Relaxed structures: C2/m CuAl(11-2) on P-3m1 SrZn2As2(10-11)

2 cells of CuAl(11-2) on 3 of SrZn2As2(10-11), with [021] along [1-10-1]; the film is strained by +0.0% and −5.0% in the plane and +2.0% along its normal. The learned potential PET-MAD placed the film on the substrate, for up to three pairs of terminations. DFT then relaxed up to 6 Å on each side of the interface, with the rest of the substrate held and the rest of the film rigid, and the same atoms of each slab alone.

The interface (50 Al, 42 As, 50 Cu, 21 Sr and 42 Zn atoms), relaxed in r2SCAN+rVV10:
205
Lattice="-6.3034 -8.1093 0 6.3034 -8.1093 0 0 0 48" pbc="T T F"
Zn -0.003 -13.338 7.097
Zn -2.104 -5.229 7.097
Zn 2.098 -5.229 7.097
As -2.105 -12.108 7.251
As 2.097 -12.108 7.251
As -0.004 -3.998 7.251
Sr -4.211 -9.837 7.434
Sr -0.009 -9.837 7.434
Sr 4.194 -9.837 7.434
As -0.008 -15.68 7.633
As -2.109 -7.571 7.633
As 2.093 -7.571 7.633
Zn -4.208 -6.458 8.555
Zn -0.006 -6.458 8.555
Zn 4.196 -6.458 8.555
Zn -2.1 -11.702 9.77
Zn 2.102 -11.702 9.77
Zn 0.001 -3.593 9.77
As -4.205 -10.483 10.508
As -0.003 -10.483 10.508
As 4.2 -10.483 10.508
Sr -2.107 -8.183 10.74
Sr 2.096 -8.183 10.74
Sr -0.006 -0.074 10.74
As -4.205 -5.878 10.975
As -0.003 -5.878 10.975
As 4.199 -5.878 10.975
Zn 0 -12.783 11.69
Zn -2.101 -4.674 11.69
Zn 2.101 -4.674 11.69
Zn -4.202 -10.025 13.02
Zn 0 -10.025 13.02
Zn 4.202 -10.025 13.02
As -2.101 -8.837 13.78
As 2.101 -8.837 13.78
As 0 -0.727 13.78
Sr -4.202 -6.533 13.981
Sr 0 -6.533 13.981
Sr 4.202 -6.533 13.981
As 0 -12.338 14.181
As -2.101 -4.229 14.181
As 2.101 -4.229 14.181
Zn -2.101 -11.15 14.942
Zn 2.101 -11.15 14.942
Zn 0 -3.041 14.942
Zn -2.101 -8.392 16.272
Zn 2.101 -8.392 16.272
Zn 0 -0.282 16.272
As -4.202 -7.204 17.033
As 0 -7.204 17.033
As 4.202 -7.204 17.033
Sr 0 -13.009 17.233
Sr -2.101 -4.9 17.233
Sr 2.101 -4.9 17.233
As -2.101 -10.705 17.433
As 2.101 -10.705 17.433
As 0 -2.596 17.433
Zn -4.202 -9.517 18.194
Zn 0 -9.517 18.194
Zn 4.202 -9.517 18.194
Zn -4.202 -6.758 19.524
Zn 0 -6.758 19.524
Zn 4.202 -6.758 19.524
As 0 -13.68 20.285
As -2.101 -5.57 20.285
As 2.101 -5.57 20.285
Sr -2.101 -11.376 20.485
Sr 2.101 -11.376 20.485
Sr 0 -3.266 20.485
As -4.202 -9.072 20.686
As 0 -9.072 20.686
As 4.202 -9.072 20.686
Zn 0 -15.993 21.447
Zn -2.101 -7.884 21.447
Zn 2.101 -7.884 21.447
Zn 0 -13.235 22.776
Zn -2.101 -5.125 22.776
Zn 2.101 -5.125 22.776
As 2.101 -12.04 23.429
As -2.114 -12.027 23.59
As -0.006 -3.979 23.56
Sr 4.207 -9.76 23.732
Sr 0.014 -9.735 23.716
Sr -4.226 -9.745 23.762
As -0.027 -15.526 23.925
As -2.102 -7.454 23.933
As 2.139 -7.442 23.979
Zn 0.019 -6.313 24.602
Zn -4.204 -6.231 24.619
Zn 4.196 -6.182 24.751
Zn 2.137 -11.614 25.856
Zn -2.158 -11.537 26.118
Zn 0.016 -3.592 26.081
As 0.071 -10.389 26.688
As 4.212 -10.47 26.756
As -4.38 -10.305 26.813
Sr -0.032 -16.05 26.941
Sr -2.115 -8.195 27.007
Sr 2.215 -8.222 27.097
As -4.137 -5.817 27.062
As 0.084 -5.917 27.19
As 4.219 -5.601 27.393
Zn -2.012 -4.846 27.88
Zn 0.314 -12.561 27.972
Cu 2.842 -11.22 28.64
Cu -3.259 -11.35 28.654
Zn 1.939 -5.468 28.715
Cu 0.578 -10.182 29.058
Cu 0.839 -1.976 29.084
Cu 5.019 -8.787 29.755
Al -0.672 -6.405 29.756
Al -0.696 -14.478 29.895
Cu -1.341 -8.774 29.886
Al -1.255 -3.065 30.018
Al -1.293 -11.122 30.248
Al -3.214 -7.402 30.251
Cu -2.724 -4.997 30.302
Al 3.178 -7.438 30.385
Cu 3.558 -4.967 30.442
Al 1.417 -11.856 30.642
Cu -3.46 -9.803 30.632
Cu 2.804 -9.817 30.587
Al 1.411 -3.665 30.744
Al 0.689 -8.574 31.058
Al -5.608 -8.544 31.077
Cu 1.413 -14.218 31.244
Cu 1.374 -6.124 31.152
Cu -0.582 -4.753 31.718
Cu -0.58 -12.858 31.789
Al 4.487 -9.111 32.281
Cu -2.581 -3.419 32.293
Cu -2.584 -11.524 32.396
Al -1.839 -9.081 32.361
Al -2.608 -5.833 32.669
Al 3.71 -5.84 32.739
Cu 2.298 -7.807 32.844
Cu -4.007 -7.808 32.895
Al -4.402 -10.204 33.009
Al 1.909 -10.206 32.98
Cu 1.512 -12.594 33.186
Cu 1.513 -4.511 33.164
Al 0.099 -14.607 33.337
Al 0.102 -6.491 33.31
Al -0.651 -3.196 33.731
Al -0.639 -11.278 33.754
Cu 0.132 -8.874 33.775
Cu 0.107 -0.782 33.758
Cu 4.404 -7.556 34.317
Cu -1.889 -7.522 34.324
Al -3.135 -11.881 34.898
Al 3.169 -11.881 34.898
Cu -3.898 -6.185 34.886
Cu 2.405 -6.185 34.886
Al -3.899 -8.579 35.3
Al 2.405 -8.579 35.3
Cu 1.008 -10.568 35.449
Cu 1.008 -2.459 35.449
Al 0.605 -12.969 35.608
Al 0.605 -4.86 35.608
Cu 0.201 -15.371 35.767
Cu 0.201 -7.262 35.767
Al -1.195 -9.251 35.916
Al 5.108 -9.251 35.916
Cu -1.192 -11.654 36.331
Al -1.968 -5.967 36.308
Al 4.335 -5.967 36.308
Cu -1.192 -3.545 36.331
Cu -3.198 -10.323 36.853
Cu 3.105 -10.323 36.853
Cu -5.222 -8.977 37.408
Cu 1.082 -8.977 37.408
Al -4.445 -6.581 37.461
Al 1.858 -6.581 37.461
Al 1.128 -11.36 37.905
Al 1.128 -3.25 37.905
Cu -0.308 -13.358 37.972
Cu -0.308 -5.248 37.972
Al -0.705 -7.653 38.16
Al 5.599 -7.653 38.16
Cu -1.051 -10.048 38.337
Cu -1.051 -1.939 38.337
Al -2.5 -11.993 38.528
Al -2.5 -3.883 38.528
Cu -2.498 -6.324 38.838
Cu 3.806 -6.324 38.838
Al -3.29 -8.956 38.935
Al 3.013 -8.956 38.935
Cu 1.765 -13.177 39.454
Cu 1.765 -5.068 39.454
Cu -0.214 -11.77 40.002
Cu -0.214 -3.66 40.002
Al 0.505 -9.107 40.158
Al 0.505 -0.998 40.158
Al -0.223 -14.204 40.48
Cu -1.692 -7.996 40.536
Cu 4.611 -7.996 40.536
Al -0.223 -6.095 40.48
Al 2.024 -11.195 40.814
Al -3.933 -7.027 40.793
Al 2.37 -7.027 40.793
Al 2.024 -3.086 40.814
Cu -2.358 -12.881 40.854
Cu -2.358 -4.772 40.854
Al -1.857 -10.354 40.971
Al 4.446 -10.354 40.971

The strained slab of C2/m CuAl(11-2) alone (50 Al and 50 Cu atoms), relaxed in r2SCAN+rVV10:
100
Lattice="-6.3034 -8.1093 0 6.3034 -8.1093 0 0 0 25.6" pbc="T T F"
Cu -3.44 -11.339 6.718
Cu 2.866 -11.332 6.721
Cu 0.734 -10.047 7.186
Cu 0.734 -1.939 7.185
Cu -1.35 -8.863 7.738
Cu 4.952 -8.864 7.738
Al -1.263 -11.28 7.833
Al -1.262 -3.172 7.835
Al -0.741 -14.614 7.933
Al -0.741 -6.502 7.932
Al -3.287 -7.486 8.014
Al 3.016 -7.485 8.011
Cu -2.76 -5.098 8.132
Cu 3.545 -5.099 8.133
Cu -3.516 -9.809 8.544
Cu 2.785 -9.806 8.549
Al 1.417 -11.894 8.579
Al 1.417 -3.785 8.581
Cu 1.426 -14.254 9.119
Al -5.658 -8.535 9.078
Al 0.644 -8.534 9.08
Cu 1.427 -6.145 9.12
Cu -0.582 -12.855 9.629
Cu -0.582 -4.746 9.63
Cu -2.601 -11.56 10.15
Al -1.843 -9.104 10.19
Al 4.462 -9.104 10.191
Cu -2.6 -3.451 10.15
Al -2.618 -5.874 10.529
Al 3.685 -5.874 10.53
Cu -4.008 -7.844 10.79
Cu 2.296 -7.845 10.79
Al -4.424 -10.248 10.877
Al 1.879 -10.249 10.877
Cu 1.495 -12.635 11.091
Cu 1.495 -4.525 11.092
Al 0.072 -14.634 11.189
Al 0.073 -6.525 11.19
Al -0.675 -11.32 11.623
Al -0.675 -3.21 11.623
Cu 0.099 -8.912 11.674
Cu 0.1 -0.802 11.674
Cu -1.913 -7.556 12.208
Cu 4.391 -7.556 12.208
Al -3.151 -11.917 12.783
Al 3.152 -11.917 12.783
Cu -3.915 -6.221 12.771
Cu 2.388 -6.221 12.771
Al -3.915 -8.616 13.185
Al 2.388 -8.616 13.185
Cu 0.991 -10.604 13.334
Cu 0.991 -2.495 13.334
Al 0.589 -13.005 13.493
Al 0.589 -4.896 13.493
Cu 0.185 -15.408 13.652
Cu 0.185 -7.298 13.652
Al -1.212 -9.288 13.801
Al 5.092 -9.288 13.801
Cu -1.209 -11.69 14.216
Al -1.985 -6.003 14.193
Al 4.318 -6.003 14.193
Cu -1.209 -3.581 14.216
Cu -3.215 -10.359 14.738
Cu 3.089 -10.359 14.738
Cu -5.238 -9.014 15.294
Cu 1.065 -9.014 15.294
Al -4.462 -6.617 15.346
Al 1.842 -6.617 15.346
Al 1.111 -11.396 15.79
Al 1.111 -3.287 15.79
Cu -0.325 -13.394 15.857
Cu -0.325 -5.285 15.857
Al -0.721 -7.689 16.045
Al 5.582 -7.689 16.045
Cu -1.067 -10.085 16.222
Cu -1.067 -1.975 16.222
Al -2.516 -12.029 16.413
Al -2.516 -3.92 16.413
Cu -2.514 -6.36 16.723
Cu 3.789 -6.36 16.723
Al -3.307 -8.993 16.821
Al 2.997 -8.993 16.821
Cu 1.749 -13.214 17.339
Cu 1.749 -5.104 17.339
Cu -0.23 -11.806 17.887
Cu -0.23 -3.697 17.887
Al 0.489 -9.144 18.043
Al 0.488 -1.034 18.043
Al -0.239 -14.241 18.366
Cu -1.709 -8.033 18.421
Cu 4.594 -8.033 18.421
Al -0.239 -6.132 18.366
Cu -2.375 -12.917 18.74
Al 2.007 -11.232 18.699
Al -3.95 -7.064 18.678
Al 2.353 -7.064 18.678
Cu -2.375 -4.808 18.74
Al 2.008 -3.122 18.699
Al -1.874 -10.39 18.857
Al 4.429 -10.39 18.857

The interface (50 Al, 42 As, 50 Cu, 21 Sr and 42 Zn atoms), relaxed in r2SCAN+rVV10:
205
Lattice="-6.3034 -8.1093 0 6.3034 -8.1093 0 0 0 48" pbc="T T F"
Zn -0.003 -13.338 7.002
Zn -2.104 -5.229 7.002
Zn 2.098 -5.229 7.002
As -2.105 -12.108 7.156
As 2.097 -12.108 7.156
As -0.004 -3.998 7.156
Sr -4.211 -9.837 7.34
Sr -0.009 -9.837 7.34
Sr 4.194 -9.837 7.34
As -0.008 -15.68 7.538
As -2.109 -7.571 7.538
As 2.093 -7.571 7.538
Zn -4.208 -6.458 8.46
Zn -0.006 -6.458 8.46
Zn 4.196 -6.458 8.46
Zn -2.1 -11.702 9.676
Zn 2.102 -11.702 9.676
Zn 0.001 -3.593 9.676
As -4.205 -10.483 10.413
As -0.003 -10.483 10.413
As 4.2 -10.483 10.413
Sr -2.107 -8.183 10.645
Sr 2.096 -8.183 10.645
Sr -0.006 -0.074 10.645
As -4.205 -5.878 10.88
As -0.003 -5.878 10.88
As 4.199 -5.878 10.88
Zn 0 -12.783 11.595
Zn -2.101 -4.674 11.595
Zn 2.101 -4.674 11.595
Zn -4.202 -10.025 12.925
Zn 0 -10.025 12.925
Zn 4.202 -10.025 12.925
As -2.101 -8.837 13.686
As 2.101 -8.837 13.686
As 0 -0.727 13.686
Sr -4.202 -6.533 13.886
Sr 0 -6.533 13.886
Sr 4.202 -6.533 13.886
As 0 -12.338 14.086
As -2.101 -4.229 14.086
As 2.101 -4.229 14.086
Zn -2.101 -11.15 14.847
Zn 2.101 -11.15 14.847
Zn 0 -3.041 14.847
Zn -2.101 -8.392 16.177
Zn 2.101 -8.392 16.177
Zn 0 -0.282 16.177
As -4.202 -7.204 16.938
As 0 -7.204 16.938
As 4.202 -7.204 16.938
Sr 0 -13.009 17.138
Sr -2.101 -4.9 17.138
Sr 2.101 -4.9 17.138
As -2.101 -10.705 17.339
As 2.101 -10.705 17.339
As 0 -2.596 17.339
Zn -4.202 -9.517 18.099
Zn 0 -9.517 18.099
Zn 4.202 -9.517 18.099
Zn -4.202 -6.758 19.429
Zn 0 -6.758 19.429
Zn 4.202 -6.758 19.429
As 0 -13.68 20.19
As -2.101 -5.57 20.19
As 2.101 -5.57 20.19
Sr -2.101 -11.376 20.39
Sr 2.101 -11.376 20.39
Sr 0 -3.266 20.39
As -4.202 -9.072 20.591
As 0 -9.072 20.591
As 4.202 -9.072 20.591
Zn 0 -15.993 21.352
Zn -2.101 -7.884 21.352
Zn 2.101 -7.884 21.352
Zn 0 -13.235 22.681
Zn -2.101 -5.125 22.681
Zn 2.101 -5.125 22.681
As 2.078 -12.089 23.442
As -2.076 -12.005 23.379
As 0 -3.951 23.506
Sr 4.178 -9.768 23.634
Sr -4.179 -9.728 23.608
Sr 0 -9.73 23.679
As -0.008 -15.572 23.798
As 2.087 -7.424 23.82
As -2.088 -7.428 23.897
Zn 4.208 -6.214 24.475
Zn -4.218 -6.3 24.599
Zn -0.006 -6.234 24.577
Zn -2.044 -11.532 25.853
Zn 2.044 -11.548 25.886
Zn 0.02 -3.454 26.016
As -4.131 -10.297 26.558
As 4.106 -10.412 26.683
Sr 6.26 -8.13 26.807
Sr 2.176 -7.997 26.826
As 0.068 -10.336 26.853
As 4.225 -5.78 26.895
Sr -2.066 -8.059 27.099
As -4.206 -5.835 27.099
As 0.083 -5.642 27.42
Zn -0.085 -12.758 27.715
Zn 2.331 -4.473 27.72
Zn -2.241 -4.503 27.978
Cu 2.784 -10.487 28.814
Cu -3.804 -10.406 28.914
Cu 0.531 -9.209 29.288
Al -5.029 -6.655 29.522
Al 1.099 -6.788 29.698
Cu 0.55 -0.964 29.653
Al 0.663 -11.536 29.893
Al 0.577 -3.36 29.933
Cu -0.864 -13.442 30.027
Al 4.98 -7.759 30.017
Cu -0.944 -5.392 29.953
Al -1.278 -7.9 30.229
Cu -1.607 -10.308 30.255
Al -3.052 -12.232 30.354
Cu -1.571 -2.069 30.362
Al -3.007 -4.08 30.505
Al 2.535 -8.941 30.752
Al -3.732 -8.909 30.855
Cu 3.253 -6.484 30.931
Cu -3.013 -6.493 30.965
Cu 1.308 -13.246 31.517
Cu 1.259 -5.124 31.491
Cu -0.73 -11.928 32.046
Al 0.035 -9.525 31.98
Cu -0.74 -3.803 32.042
Al 0.017 -1.313 32.097
Al -0.739 -14.333 32.403
Al -0.747 -6.213 32.41
Cu -2.116 -8.21 32.626
Cu 4.14 -8.177 32.601
Al -2.539 -10.604 32.71
Al 3.762 -10.578 32.725
Cu 3.362 -4.881 32.916
Al 1.943 -6.873 33.046
Cu -2.929 -4.875 32.951
Al -4.336 -6.881 33.067
Cu 1.95 -9.274 33.439
Al 1.205 -11.672 33.467
Cu -4.316 -9.269 33.498
Al 1.213 -3.563 33.455
Cu -0.029 -16.009 34.085
Cu -0.03 -7.923 34.055
Al -1.274 -12.268 34.623
Cu -2.038 -6.573 34.611
Cu 4.266 -6.573 34.611
Al -1.274 -4.159 34.623
Al -2.038 -8.967 35.025
Al 4.266 -8.967 35.025
Cu -3.434 -10.956 35.173
Cu 2.869 -10.956 35.173
Al -3.837 -5.247 35.332
Al 2.466 -5.247 35.332
Cu -4.241 -7.649 35.491
Cu 2.062 -7.649 35.491
Al 0.666 -9.639 35.641
Al 0.666 -1.529 35.641
Al -0.098 -14.447 36.042
Al -0.098 -6.338 36.042
Cu 0.676 -12.035 36.053
Cu 0.676 -3.926 36.053
Cu -1.335 -10.712 36.59
Cu -1.335 -2.602 36.59
Cu -3.357 -9.361 37.14
Cu 2.946 -9.361 37.14
Al -2.582 -6.961 37.177
Al 3.722 -6.961 37.177
Al -3.308 -11.743 37.626
Al 2.995 -11.743 37.626
Cu 1.556 -13.746 37.69
Cu 1.556 -5.636 37.69
Al -5.13 -8.037 37.912
Al 1.173 -8.037 37.912
Cu 0.81 -10.433 38.059
Cu 0.81 -2.324 38.059
Al -0.634 -12.384 38.242
Al -0.633 -4.275 38.242
Cu -0.637 -14.822 38.559
Al -1.381 -9.19 38.566
Al 4.923 -9.19 38.566
Cu -0.637 -6.713 38.559
Cu -2.671 -5.449 39.162
Cu 3.632 -5.449 39.162
Cu 1.656 -12.164 39.694
Cu 1.656 -4.055 39.694
Al -3.938 -9.541 39.886
Al 2.365 -9.541 39.886
Al -4.657 -6.474 40.192
Al 1.647 -6.474 40.192
Cu 0.196 -8.379 40.304
Cu 0.196 -0.27 40.304
Cu -0.454 -13.275 40.551
Cu -0.454 -5.165 40.551
Al -2.457 -11.757 40.736
Al 0.046 -10.806 40.699
Al -1.987 -7.174 40.716
Al 4.317 -7.174 40.716
Al -2.457 -3.647 40.736
Al 0.046 -2.696 40.699
Cu -1.868 -9.487 41.074
Cu 4.435 -9.487 41.074

The strained slab of C2/m CuAl(11-2) alone (50 Al and 50 Cu atoms), relaxed in r2SCAN+rVV10:
100
Lattice="-6.3034 -8.1093 0 6.3034 -8.1093 0 0 0 25.6" pbc="T T F"
Cu -3.77 -10.429 6.781
Cu 2.533 -10.429 6.781
Cu 0.501 -9.217 7.285
Cu 0.502 -1.108 7.285
Al 0.512 -11.632 7.406
Al 0.513 -3.523 7.406
Al -5.198 -6.872 7.493
Al 1.105 -6.872 7.493
Al -1.438 -7.899 7.589
Al 4.865 -7.899 7.59
Cu -0.908 -13.591 7.743
Cu -0.909 -5.481 7.743
Cu -1.626 -10.304 7.968
Cu -1.626 -2.196 7.966
Al -2.998 -12.297 8.061
Al -2.999 -4.188 8.062
Al -3.788 -8.913 8.626
Al 2.516 -8.913 8.625
Cu -3.017 -6.524 8.665
Cu 3.286 -6.524 8.664
Cu 1.284 -13.229 9.169
Cu 1.285 -5.12 9.169
Cu -0.741 -11.944 9.705
Al -0.015 -9.489 9.722
Cu -0.741 -3.835 9.704
Al -0.015 -1.38 9.722
Al -0.741 -14.371 10.102
Al -0.741 -6.261 10.102
Cu -2.152 -8.219 10.342
Cu 4.151 -8.219 10.342
Al -2.567 -10.627 10.392
Al 3.737 -10.627 10.392
Cu -2.947 -4.898 10.631
Cu 3.357 -4.898 10.63
Al -4.371 -6.899 10.736
Al 1.932 -6.899 10.736
Al 1.189 -11.698 11.156
Cu -4.354 -9.296 11.195
Cu 1.949 -9.296 11.195
Al 1.189 -3.589 11.156
Cu -0.047 -16.049 11.763
Cu -0.047 -7.939 11.763
Al -1.29 -12.299 12.326
Cu -2.054 -6.603 12.315
Cu 4.25 -6.603 12.315
Al -1.29 -4.189 12.326
Al -2.054 -8.997 12.728
Al 4.249 -8.997 12.728
Cu -3.451 -10.986 12.877
Cu 2.853 -10.986 12.877
Al -3.853 -5.278 13.036
Al 2.45 -5.278 13.036
Cu -4.258 -7.68 13.195
Cu 2.046 -7.68 13.195
Al 0.65 -9.669 13.344
Al 0.649 -1.56 13.344
Al -0.115 -14.477 13.745
Al -0.115 -6.368 13.745
Cu 0.659 -12.065 13.756
Cu 0.659 -3.956 13.756
Cu -1.351 -10.742 14.293
Cu -1.351 -2.633 14.293
Cu -3.373 -9.391 14.844
Cu 2.93 -9.391 14.844
Al -2.598 -6.991 14.881
Al 3.705 -6.991 14.881
Al -3.325 -11.773 15.33
Al 2.979 -11.773 15.33
Cu 1.54 -13.776 15.393
Cu 1.54 -5.667 15.393
Al -5.147 -8.067 15.615
Al 1.157 -8.067 15.615
Cu 0.793 -10.464 15.763
Cu 0.793 -2.354 15.763
Al -0.65 -12.415 15.946
Al -0.65 -4.305 15.946
Cu -0.653 -14.852 16.263
Al -1.397 -9.22 16.27
Al 4.906 -9.22 16.27
Cu -0.653 -6.743 16.263
Cu -2.688 -5.479 16.865
Cu 3.616 -5.479 16.865
Cu 1.64 -12.194 17.398
Cu 1.64 -4.085 17.398
Al -3.955 -9.571 17.589
Al 2.349 -9.571 17.589
Al -4.673 -6.504 17.896
Al 1.63 -6.504 17.896
Cu 0.18 -8.409 18.008
Cu 0.18 -0.3 18.008
Cu -0.47 -13.305 18.255
Cu -0.47 -5.196 18.255
Al -2.473 -11.787 18.44
Al 0.03 -10.836 18.402
Al -2.003 -7.205 18.419
Al 4.3 -7.205 18.419
Al -2.473 -3.678 18.44
Al 0.03 -2.727 18.402
Cu -1.885 -9.518 18.777
Cu 4.419 -9.518 18.777

The interface (50 Al, 42 As, 50 Cu, 21 Sr and 42 Zn atoms), relaxed in r2SCAN+rVV10:
205
Lattice="-6.3034 -8.1093 0 6.3034 -8.1093 0 0 0 48" pbc="T T F"
Zn -0.003 -13.338 6.885
Zn -2.104 -5.229 6.885
Zn 2.098 -5.229 6.885
As -2.105 -12.108 7.039
As 2.097 -12.108 7.039
As -0.004 -3.998 7.039
Sr -4.211 -9.837 7.222
Sr -0.009 -9.837 7.222
Sr 4.194 -9.837 7.222
As -0.008 -15.68 7.42
As -2.109 -7.571 7.42
As 2.093 -7.571 7.42
Zn -4.208 -6.458 8.343
Zn -0.006 -6.458 8.343
Zn 4.196 -6.458 8.343
Zn -2.1 -11.702 9.558
Zn 2.102 -11.702 9.558
Zn 0.001 -3.593 9.558
As -4.205 -10.483 10.295
As -0.003 -10.483 10.295
As 4.2 -10.483 10.295
Sr -2.107 -8.183 10.528
Sr 2.096 -8.183 10.528
Sr -0.006 -0.074 10.528
As -4.205 -5.878 10.763
As -0.003 -5.878 10.763
As 4.199 -5.878 10.763
Zn 0 -12.783 11.478
Zn -2.101 -4.674 11.478
Zn 2.101 -4.674 11.478
Zn -4.202 -10.025 12.807
Zn 0 -10.025 12.807
Zn 4.202 -10.025 12.807
As -2.101 -8.837 13.568
As 2.101 -8.837 13.568
As 0 -0.727 13.568
Sr -4.202 -6.533 13.768
Sr 0 -6.533 13.768
Sr 4.202 -6.533 13.768
As 0 -12.338 13.969
As -2.101 -4.229 13.969
As 2.101 -4.229 13.969
Zn -2.101 -11.15 14.73
Zn 2.101 -11.15 14.73
Zn 0 -3.041 14.73
Zn -2.101 -8.392 16.059
Zn 2.101 -8.392 16.059
Zn 0 -0.282 16.059
As -4.202 -7.204 16.82
As 0 -7.204 16.82
As 4.202 -7.204 16.82
Sr 0 -13.009 17.021
Sr -2.101 -4.9 17.021
Sr 2.101 -4.9 17.021
As -2.101 -10.705 17.221
As 2.101 -10.705 17.221
As 0 -2.596 17.221
Zn -4.202 -9.517 17.982
Zn 0 -9.517 17.982
Zn 4.202 -9.517 17.982
Zn -4.202 -6.758 19.312
Zn 0 -6.758 19.312
Zn 4.202 -6.758 19.312
As 0 -13.68 20.073
As -2.101 -5.57 20.073
As 2.101 -5.57 20.073
Sr -2.101 -11.376 20.273
Sr 2.101 -11.376 20.273
Sr 0 -3.266 20.273
As -4.202 -9.072 20.473
As 0 -9.072 20.473
As 4.202 -9.072 20.473
Zn 0 -15.993 21.234
Zn -2.101 -7.884 21.234
Zn 2.101 -7.884 21.234
Zn 0 -13.235 22.564
Zn -2.101 -5.125 22.564
Zn 2.101 -5.125 22.564
As -2.092 -12.073 23.327
As 2.126 -11.978 23.315
As -0.007 -3.918 23.306
Sr -4.206 -9.743 23.497
Sr 0.012 -9.743 23.551
Sr 4.213 -9.707 23.562
As -0.008 -15.544 23.718
As -2.096 -7.445 23.662
As 2.107 -7.45 23.757
Zn -4.215 -6.219 24.321
Zn 0.016 -6.254 24.391
Zn 4.191 -6.271 24.49
Zn -2.087 -11.544 25.765
Zn 2.134 -11.477 25.82
Zn -0.008 -3.45 25.771
As -4.183 -10.416 26.529
Sr -2.157 -8.064 26.646
As -0.029 -10.385 26.722
As 4.317 -10.253 26.719
As -4.139 -5.752 26.745
Sr -6.147 -8.009 26.832
As -0.035 -5.812 26.852
Sr 2.103 -8.021 27.036
As 4.191 -5.682 27.06
Zn 0.133 -12.784 27.423
Zn -2.116 -4.6 27.49
Zn 1.793 -4.506 27.847
Al -3.542 -10.286 29.044
Cu 4.69 -9.14 29.082
Al -0.826 -11.186 29.287
Cu -1.55 -8.961 29.397
Al 4.785 -6.773 29.439
Al -1.332 -6.595 29.498
Al -0.985 -3.309 29.538
Cu 3.426 -4.622 29.626
Al 2.81 -10.439 29.658
Cu -2.984 -4.773 29.757
Al 1.168 -14.208 30.025
Cu -3.62 -7.943 29.963
Cu 2.639 -8.061 30.084
Al 1.29 -6.084 30.118
Al 0.526 -1.032 30.313
Cu 1.299 -3.574 30.441
Al 0.511 -9.165 30.52
Cu 1.202 -11.779 30.585
Cu -0.792 -13.087 30.995
Cu -0.673 -5.03 31.201
Al 4.319 -8.823 31.634
Cu 3.541 -6.283 31.613
Cu -2.772 -6.284 31.698
Al -2.036 -8.705 31.795
Al -2.798 -11.984 32.018
Al -2.761 -3.881 32.047
Cu -4.187 -10.015 32.179
Cu 2.111 -10.03 32.261
Al -4.59 -7.624 32.34
Al 1.767 -7.627 32.414
Cu 1.312 -13.342 32.553
Cu 1.374 -5.22 32.569
Al -0.016 -3.208 32.64
Al -0.092 -11.356 32.658
Al -0.814 -14.651 33.061
Cu -0.047 -8.961 33.147
Al -0.812 -6.56 33.127
Cu -0.066 -0.839 33.079
Cu -2.063 -10.328 33.683
Cu 4.261 -10.307 33.68
Cu 2.246 -11.657 34.23
Al -3.304 -5.957 34.232
Al 3.026 -5.933 34.245
Cu 2.237 -3.536 34.241
Al -4.06 -9.258 34.657
Al 2.244 -9.258 34.657
Cu -5.456 -7.27 34.805
Cu 0.847 -7.27 34.805
Al 0.445 -12.978 34.964
Al 0.445 -4.869 34.964
Cu 0.04 -10.576 35.123
Cu 0.04 -2.467 35.123
Al -1.356 -8.587 35.272
Al 4.947 -8.587 35.272
Cu -1.357 -14.301 35.685
Al -2.12 -11.888 35.674
Cu -1.357 -6.192 35.685
Al -2.12 -3.779 35.674
Cu -3.361 -7.523 36.223
Cu 2.942 -7.523 36.223
Al 1.708 -11.268 36.812
Cu -5.378 -8.87 36.774
Cu 0.926 -8.87 36.774
Al 1.708 -3.159 36.812
Al 0.962 -14.577 37.233
Al 0.962 -6.468 37.233
Cu -0.473 -12.582 37.334
Cu -0.473 -4.473 37.334
Al -0.852 -10.198 37.559
Al -0.852 -2.088 37.559
Cu -1.253 -7.789 37.657
Cu 5.05 -7.789 37.657
Al -2.678 -5.825 37.849
Al 3.625 -5.825 37.849
Al -3.393 -9.067 38.219
Al 2.911 -9.067 38.219
Cu -2.666 -11.505 38.25
Cu 3.637 -11.505 38.25
Cu 1.597 -12.77 38.789
Cu 1.597 -4.661 38.789
Cu -0.389 -14.187 39.303
Al -5.922 -8.488 39.332
Al 0.382 -8.488 39.332
Cu -0.389 -6.078 39.303
Al -0.432 -11.853 39.884
Al -0.432 -3.743 39.884
Cu -1.794 -9.849 39.971
Cu 4.51 -9.849 39.971
Cu -2.513 -5.039 40.186
Cu 3.79 -5.039 40.186
Al -1.984 -7.456 40.34
Al 4.319 -7.456 40.34
Al -4.497 -6.444 40.411
Al 1.806 -6.444 40.411
Al 2.373 -11.172 40.53
Al 2.373 -3.063 40.53
Cu -3.922 -8.77 40.698
Cu 2.381 -8.77 40.698
Cu 0.348 -10.008 41.177
Cu 0.348 -1.898 41.177
